Relaxed structures: amorphous La56Zr33Sc11 oxide

A learned potential made each cell by melting and quenching, and DFT then relaxed it at 0 K.

A cell of the glass, with its volume free (La20O60Sc4Zr12), relaxed in r2SCAN+rVV10:
96
Lattice="11.3485 0 0 0 11.3485 0 0 0 11.3485" pbc="T T T"
O 9.399 4.731 0.043
O 8.522 7.593 0.063
O 9.887 10.258 0.061
O 2.531 3.801 0.182
Sc 10.644 8.374 0.242
O 3.629 11.206 0.484
La 4.361 6.154 0.623
O 8.677 1.213 0.994
O 0.346 0.834 1.075
O 6.753 5.508 1.065
O 4.769 2.453 1.171
La 5.969 0.238 1.385
La 10.12 2.894 1.393
O 10.864 6.677 1.419
Zr 8.758 6.101 1.47
La 2.409 1.742 1.664
Zr 10.034 11.017 1.959
La 2.72 9.721 2.066
O 3.943 7.732 2.317
O 11.238 9.406 2.277
La 6.205 3.756 2.64
O 8.709 4.307 2.766
O 3.999 5.153 2.92
O 5.152 10.206 2.941
O 8.361 10.453 2.964
O 1.187 3.026 3.193
O 6.5 1.527 3.303
O 8.81 7.067 3.318
O 2.786 0.317 3.379
O 10.253 1.289 3.455
La 11.309 7.526 3.606
La 6.917 8.802 3.887
Zr 2.694 4.094 4.09
O 1.685 5.892 4.19
Zr 3.585 6.995 4.171
O 4.392 2.963 4.416
O 2.249 8.546 4.374
O 6.544 5.039 4.618
La 4.681 0.569 4.689
La 8.213 0.901 4.744
Zr 0.153 2.128 4.889
La 8.854 5.315 4.931
O 10.738 3.987 5.162
O 5.066 7.669 5.332
O 6.552 10.616 5.347
O 0.698 0.15 5.65
O 1.885 3.003 5.795
O 3.597 5.22 5.782
O 10.601 6.826 5.784
Zr 5.384 4.095 5.901
O 6.756 2.52 6.133
O 7.798 8.046 6.074
O 9.164 10.428 6.174
O 9.949 1.815 6.415
La 2.248 9.754 6.465
La 0.914 5.31 6.564
O 3.51 0.432 6.881
Sc 6.33 7.258 7.027
Sc 7.35 9.973 7.104
Zr 10.663 11.27 7.098
O 6.038 5.268 7.462
Zr 2.615 2.171 7.631
O 2.068 7.286 7.589
O 4.589 3.013 7.699
La 9.794 7.864 7.781
O 0.275 9.624 7.924
O 6.76 0.305 8.041
O 0.724 1.588 7.993
Zr 6.477 2.221 8.139
O 5.852 8.897 8.08
O 10.693 4.676 8.284
Zr 10.273 2.729 8.502
O 2.184 4.169 8.474
La 3.863 5.735 8.451
O 7.873 6.871 8.577
O 8.465 9.521 8.819
O 8.213 2.919 8.916
O 2.713 9.797 8.852
O 10.06 0.595 8.959
Zr 1.618 8.197 9.435
La 4.638 10.811 9.396
O 2.937 1.466 9.587
O 11.127 7.342 9.791
La 7.406 5.161 9.972
Sc 7.111 8.353 9.979
O 5.775 1.611 10.057
O 5.075 4.453 10.141
La 0.791 0.189 10.203
La 8.252 0.166 10.213
O 5.61 7.02 10.216
O 2.578 6.644 10.333
O 11.085 2.754 10.35
La 0.607 4.977 10.435
Zr 4.13 2.821 10.627
O 6.433 10.082 10.848
O 1.169 9.269 11.139

A cell of the glass, with its volume free (La22O65Sc4Zr13), relaxed in r2SCAN+rVV10:
104
Lattice="11.7772 0 0 0 11.7772 0 0 0 11.7772" pbc="T T T"
Sc 11.318 5.945 0.067
O 6.249 5.68 0.207
Zr 5.439 1.238 0.393
O 7.312 2.11 0.565
O 7.135 8.188 0.602
La 9.882 3.234 0.682
O 1.21 6.732 0.69
O 10.566 1.068 1.001
O 1.935 2.707 1.092
O 9.607 6.345 1.089
O 6.229 11.191 1.13
O 4.009 8.266 1.335
O 9.893 10.262 1.269
O 3.641 0.24 1.39
O 0.985 10.64 1.374
Zr 2.002 4.739 1.645
Zr 5.65 7.119 1.58
O 4.85 2.487 1.886
O 11.65 4.682 1.913
La 8.278 0.371 2.134
La 8.879 8.532 2.191
La 1.108 8.355 2.423
Zr 11.607 0.091 2.528
Zr 2.981 1.827 2.728
O 8.896 4.036 2.657
La 4.713 10.307 2.798
La 6.488 3.768 2.893
O 5.182 5.778 2.983
Zr 10.189 5.496 3.17
O 6.195 8.307 3.166
O 2.728 3.761 3.327
O 2.067 6.232 3.268
O 10.867 7.512 3.304
O 1.203 1.103 3.419
O 7.157 1.63 3.658
O 8.333 10.261 3.721
O 10.04 0.671 3.769
O 11.625 10.153 3.878
O 3.878 0.5 4.123
O 2.535 9.176 4.153
O 8.791 6.444 4.619
La 4.023 7.152 4.584
Sc 1.558 4.697 4.762
O 11.35 5.26 4.837
O 5.347 10.09 5.06
Zr 9.839 10.913 5.062
La 7.234 8.715 5.301
O 6.322 3.868 5.424
Sc 10.546 7.211 5.526
Zr 1.076 9.841 5.508
La 7.46 1.813 5.855
O 2.056 3.059 5.854
O 2.988 5.56 5.869
O 9.583 8.997 5.867
Zr 4.314 11.482 5.96
O 5.934 6.787 6.113
O 11.499 11.215 6.29
O 0.521 8.132 6.413
O 8.5 11.558 6.423
O 5.23 1.375 6.599
La 7.798 5.328 6.617
O 2.385 11.008 6.575
La 4.22 3.585 6.699
La 1.037 1.408 6.968
O 3.677 8.06 7.143
O 8.743 3.297 7.397
O 9.935 6.635 7.394
Sc 2.463 6.427 7.633
O 6.875 8.867 7.662
O 0.671 5.632 7.967
Zr 5.507 7.477 8.038
O 4.742 11.018 7.959
La 9.007 10.004 8.192
O 3.024 1.915 8.325
Zr 11.542 7.542 8.524
O 3.944 5.538 8.647
O 0.132 2.49 8.679
O 5.932 2.831 8.658
La 10.665 4.356 8.706
La 2.912 9.795 8.738
O 6.765 6.036 8.846
Zr 4.789 1.062 8.961
O 11.171 9.452 9.005
O 1.743 7.694 9.085
La 8.098 2.047 9.532
O 9.35 0.109 9.675
O 4.779 8.374 9.801
O 10.625 6.671 10.113
O 8.335 8.986 10.142
O 6.416 0.527 10.201
La 5.238 4.45 10.33
La 1.775 2.741 10.446
O 3.999 11.341 10.441
O 8.897 4.039 10.476
O 1.139 0.455 10.651
La 8.186 6.692 10.746
O 4.313 2.25 10.773
La 6.341 9.931 10.759
O 11.724 4.181 11.012
La 2.996 7.245 11.039
O 2.084 9.41 11.024
La 10.883 10.894 11.003
Zr 2.411 11.202 11.734
O 3.181 4.97 11.753

A cell of the glass, with its volume free (La20O60Sc4Zr12), relaxed in r2SCAN+rVV10:
96
Lattice="11.2355 0 0 0 11.2355 0 0 0 11.2355" pbc="T T T"
Zr 7.617 9.22 0.04
O 6.529 11.187 0.119
O 0.697 9.883 0.195
O 5.258 2.627 0.343
La 10.512 6.508 0.378
O 1.812 6.799 0.503
La 2.867 9.012 0.67
O 9.164 10.281 0.75
La 2.694 4.721 1.225
O 8.16 2.33 1.375
O 4.995 5.279 1.361
O 10.871 0.928 1.567
La 10.343 3.363 1.618
O 3.313 11.192 1.624
O 7.259 8.555 2.01
Zr 11.032 10.093 2.035
O 2.47 2.452 2.083
O 0.566 5.024 2.074
O 10.734 8.064 2.064
O 9.05 5.996 2.404
La 5.442 10.406 2.489
O 4.078 8.519 2.82
La 5.559 6.642 3.164
Zr 8.944 7.826 3.201
Zr 2.17 0.768 3.296
O 1.393 9.844 3.266
La 8.813 1 3.391
La 4.821 2.997 3.518
La 1.098 6.864 3.497
O 9.549 9.94 3.543
O 6.423 1.058 3.599
O 3.53 5.242 3.782
O 9.686 3.142 3.896
O 6.409 4.431 3.92
O 0.274 0.842 4.216
O 3.862 0.137 4.254
O 7.593 7.041 4.526
O 10.424 7.498 4.731
O 2.57 2.244 4.829
La 8.363 4.809 4.87
O 6.136 9.761 4.867
O 1.194 5.091 5.178
La 3.67 9.232 5.372
La 0.306 2.895 5.5
O 4.816 7.051 5.504
La 10.97 10.103 5.545
Zr 6.281 0.429 5.587
O 2.142 7.507 5.554
O 8.283 0.695 5.654
O 5.179 2.18 5.822
Zr 3.276 5.731 5.78
La 7.009 8.143 6.433
Zr 3.237 1.343 6.54
O 1.998 10.944 6.584
La 0.081 6.455 6.801
O 8.903 9.723 6.927
O 4.665 11 6.85
O 7.353 4.283 6.967
O 4.424 4.449 7.049
O 10.479 1.22 7.231
O 10.279 4.321 7.242
O 1.846 2.656 7.445
O 8.808 7.024 7.538
O 0.104 8.76 7.466
Zr 5.933 3.061 7.597
Zr 8.829 0.346 7.845
O 6.842 1.102 7.76
O 2.177 5.669 7.769
O 5.262 8.44 7.97
O 4.201 2.16 8.546
Sc 3.045 3.949 8.504
Zr 9.576 8.565 8.676
La 1.422 10.189 8.835
La 8.448 5.136 8.89
La 11.137 2.921 9.001
La 5.42 10.66 9.04
O 7.692 9.741 9.191
O 10.275 10.429 9.152
O 11.168 6.901 9.328
Zr 4.914 7.338 9.547
O 6.787 3.388 9.563
O 2.909 8.064 9.565
Sc 1.878 6.4 9.684
O 8.952 1.425 9.827
O 6.512 6.128 9.87
O 3.939 5.422 9.957
O 0.86 1.094 10.059
O 3.358 10.752 10.063
O 1.822 3.933 10.222
O 8.852 7.783 10.51
O 9.91 4.32 10.685
Sc 10.38 0.258 10.84
Sc 5.578 4.599 10.858
O 5.413 8.688 10.927
Zr 7.175 1.848 11.04
La 3.01 1.517 11.089

A cell of the glass, with its volume free (La22O63Sc4Zr12), relaxed in r2SCAN+rVV10:
101
Lattice="11.4912 0 0 0 11.4912 0 0 0 11.4912" pbc="T T T"
O 9.907 11.021 0.142
O 4.671 2.609 0.162
Zr 0.697 11.018 0.15
O 0.063 6.445 0.477
La 9.921 2.018 0.576
O 2.57 10.047 0.621
O 5.336 11.163 0.597
Zr 2.421 2.547 0.695
O 0.62 3.48 0.729
Zr 6.257 1.423 0.937
La 9.28 6.46 0.98
O 6.62 6.626 1.088
O 8.341 8.831 1.247
O 2.995 4.538 1.273
O 0.615 1.046 1.455
O 11.455 9.53 1.518
O 8.096 0.692 1.73
La 5.112 4.93 1.961
Zr 9.293 10.368 2.13
La 1.135 5.347 2.294
O 3.1 1.624 2.475
La 3.794 10.648 2.484
O 6.175 2.827 2.569
O 1.782 7.637 2.656
O 9.95 2.256 2.988
O 4.747 6.894 3.041
O 10.148 5.507 3.111
La 6.667 8.127 3.233
O 5.468 0.515 3.529
Zr 0.507 9.011 3.46
O 7.821 10.344 3.61
La 0.735 1.174 3.727
O 9.971 8.259 3.794
O 10.572 10.847 3.792
O 0.904 3.653 3.85
O 1.839 10.557 3.857
La 7.793 1.619 3.988
Zr 4.383 2.327 4.006
Zr 10.335 3.771 4.208
O 4.197 4.312 4.193
O 4.656 9.357 4.325
O 7.558 6.333 4.394
Zr 9.439 6.65 4.877
La 3.419 7.174 4.853
Sc 6.032 10.756 5.057
O 2.883 1.689 5.294
O 8.566 3.631 5.269
O 1.171 8.301 5.273
O 5.592 2.279 5.686
La 9.224 10.046 5.748
O 10.986 2.611 5.815
O 10.796 5.34 5.754
O 7.032 9.099 5.79
O 7.673 0.341 5.921
La 6.385 4.615 6.14
La 1.692 3.716 6.175
La 2.331 10.359 6.283
O 2.141 5.923 6.565
O 5.057 6.534 6.618
O 9.567 7.746 6.601
O 4.795 11.102 6.657
Sc 4.096 1.545 7.038
O 0 10.076 7.093
Zr 9.981 3.906 7.258
La 0.437 7.391 7.364
O 3.158 8.544 7.392
O 8.155 5.269 7.522
La 5.576 8.841 7.498
O 3.536 3.482 7.747
O 2.309 0.662 7.812
La 7.153 1.045 8.118
O 0.376 3.346 8.22
O 6.162 3.345 8.329
O 8.981 2.656 8.386
La 3.567 6.19 8.401
O 10.434 5.637 8.526
Sc 8.839 7.009 8.474
O 8.946 11.017 8.499
Zr 10.842 10.448 8.901
O 4.698 1.29 9.029
O 7.011 7.946 9.043
Sc 1.456 1.796 9.148
O 9.889 8.637 9.318
O 6.203 10.54 9.255
O 1.594 6.638 9.442
Zr 4.535 3.177 9.631
La 7.853 4.106 9.813
O 11.411 0.727 9.916
O 0.928 9.654 10.042
La 4.025 10.778 10.15
O 2.485 3.401 10.171
La 0.313 4.783 10.227
O 5.363 5.171 10.187
O 4.388 7.956 10.314
O 8.195 6.369 10.427
La 8.044 9.838 10.402
Zr 6.129 6.942 10.666
O 2.326 0.889 10.877
O 7.382 1.951 10.879
La 1.818 7.946 11.441
O 9.533 4.221 11.477

A cell of the glass, with its volume free (La20O60Sc4Zr12), relaxed in r2SCAN+rVV10:
96
Lattice="11.2464 0 0 0 11.2464 0 0 0 11.2464" pbc="T T T"
La 1.181 10.512 0.099
O 10.21 8.821 0.159
La 8.048 9.923 0.172
O 10.496 0.748 0.405
O 9.369 3.426 0.392
O 4.428 2.5 0.782
O 6.691 4.855 0.826
O 5.732 11.086 0.847
O 4.078 6.683 0.977
O 0.27 6.023 1.295
O 6.715 8.204 1.288
O 0.64 3.106 1.464
O 1.749 8.552 1.52
La 4.326 8.931 1.846
La 4.447 4.679 2.12
Zr 4.923 1.166 2.244
Zr 10.88 1.538 2.278
O 0.482 10.908 2.386
La 8.229 4.442 2.489
La 10.848 8.386 2.483
O 3.449 11.173 2.46
O 6.531 2.85 2.617
O 8.664 9.484 2.798
La 0.453 4.758 3.134
Sc 7.472 7.811 3.145
O 6.177 6.132 3.307
O 9.304 6.577 3.357
O 4.184 2.601 3.605
O 9.982 3.195 3.593
O 2.675 5.208 3.639
O 9.501 0.719 3.763
O 0.982 1.939 3.937
O 3.489 8.853 3.947
O 6.229 0.701 4.026
O 6.291 9.249 4.012
Zr 7.952 10.766 4.235
La 1.857 10.832 4.291
Zr 5.969 2.692 4.658
O 0.316 8.67 4.78
O 7.358 4.162 4.928
La 2.595 3.22 5.222
La 2.236 7.166 5.157
Zr 10.47 2.005 5.314
O 0.348 5.796 5.284
Zr 6.182 5.914 5.306
Zr 4.816 9.363 5.429
O 4.745 4.404 5.501
Sc 9.695 6.52 5.506
O 7.747 7.236 5.455
O 3.333 1.065 5.793
O 0.252 0.351 6.027
O 8.501 10.175 6.035
O 4.995 7.487 6.09
O 8.732 1.92 6.316
O 2.842 9.356 6.31
O 0.565 3.019 6.515
O 9.464 4.787 6.581
O 6.135 2.288 6.717
O 5.671 10.592 6.824
La 10.68 9.645 6.93
Zr 7.906 3.702 7.089
O 6.699 5.396 7.347
Zr 4.521 1.099 7.411
O 2.344 6.308 7.427
O 10.086 7.335 7.396
La 0.267 5.097 7.758
La 7.218 8.029 7.821
La 7.802 0.353 8.045
La 4.365 5.071 7.974
O 3.241 2.79 8.074
La 1.243 1.343 8.176
La 3.052 8.601 8.415
O 3.485 10.986 8.519
O 10.324 0.652 8.661
O 8.966 9.478 8.735
O 8.203 2.912 8.904
O 4.881 7.169 8.921
O 0.758 8.909 9.176
O 5.475 1.33 9.294
O 0.056 3.171 9.467
Zr 10.108 7.844 9.612
O 6.281 9.745 9.596
O 8.161 7.205 9.789
O 11.14 6.093 9.879
O 4.964 4.231 9.969
Zr 9.757 1.93 10.178
Zr 4.804 10.872 10.22
O 8.022 0.796 10.449
O 2.272 1.168 10.43
Sc 3.258 2.944 10.38
O 2.193 4.553 10.838
La 6.093 6.634 10.849
O 3.466 9.414 10.786
La 6.648 2.862 10.851
Sc 0.102 4.345 11.178
La 1.988 6.899 11.199

A cell of the glass, with its volume free (La20O60Sc4Zr12), relaxed in r2SCAN+rVV10:
96
Lattice="11.4045 0 0 0 11.4045 0 0 0 11.4045" pbc="T T T"
Zr 4.194 0.201 0.109
La 9.406 1.817 0.256
La 6.022 3.198 0.273
O 4.653 5.847 0.511
Zr 4.044 8.015 0.59
O 8.239 7.723 0.675
O 3.208 9.9 0.746
O 8.468 10.823 0.68
O 11.104 6.822 0.752
O 8.007 4.32 1.06
O 5.62 0.83 1.35
O 2.854 1.326 1.269
O 5.746 8.868 1.338
La 10.017 9.064 1.266
O 2.377 4.178 1.787
La 1.2 11.164 1.859
O 11.367 2.464 2.13
La 0.107 4.825 2.094
O 2.977 7.194 2.251
O 8.467 2.023 2.418
Zr 4.032 5.382 2.361
O 5.254 3.646 2.462
La 7.303 0.004 2.742
O 0.5 9.128 2.98
La 7.12 7.909 3.121
O 10.631 0.029 3.255
O 8.89 9.407 3.274
La 3.557 2.325 3.421
La 7.517 4.295 3.405
O 5.682 6.133 3.477
Zr 10.132 1.998 3.735
O 8.869 6.318 3.651
Sc 1.62 7.679 3.77
O 10.014 4.062 3.965
O 2.286 0.351 4.127
O 0.889 5.762 4.106
O 3.439 4.801 4.354
O 5.316 1.177 4.525
Zr 10.473 9.757 4.5
O 6.363 9.914 4.489
O 8.37 1.308 4.936
O 3.088 8.209 4.908
Zr 10.331 5.941 5.024
La 4.1 10.301 5.04
O 11.134 7.864 5.194
O 11.093 1.79 5.506
La 4.772 6.667 5.672
O 6.832 3.734 5.82
Zr 2.016 4.636 5.78
O 7.072 7.56 5.772
Zr 6.638 1.72 5.878
Zr 1.378 0.744 5.996
O 2.446 2.67 5.961
O 9.1 9.865 6.074
O 0.209 10.513 6.071
O 0.102 4.762 6.404
Sc 7.078 9.6 6.392
O 9.462 6.333 6.808
O 5.039 9.088 6.899
O 3.115 11.35 6.925
O 3.046 5.706 7.056
La 9.639 0.741 7.155
O 7.1 0.154 7.275
O 5.931 5.777 7.589
Zr 7.667 6.85 7.552
La 10.629 8.6 7.61
O 5.63 2.259 7.691
O 8.724 2.915 7.779
O 0.743 1.142 8.076
Zr 6.914 3.927 8.063
La 3.238 2 8.338
La 10.495 4.518 8.402
O 7.884 8.595 8.377
La 3.631 9.483 8.709
O 1.196 9.163 8.818
O 10.176 10.626 8.854
O 8.233 5.335 8.958
Sc 6.305 0.937 9.115
O 10.804 6.813 9.322
O 2.41 3.859 9.446
La 4.025 5.723 9.421
Zr 0.602 11.028 9.636
O 5.716 4.207 9.652
O 2.653 0.12 9.863
O 5.411 10.728 9.932
O 5.065 8.013 10.11
O 7.555 1.928 10.208
O 4.68 1.789 10.255
O 2.625 7.346 10.526
Sc 0.735 7.749 10.532
La 7.046 9.201 10.7
O 10.738 3.863 10.911
O 0.154 0.907 11.199
La 9.099 5.824 11.157
La 1.55 2.844 11.303
O 0.389 9.636 11.301
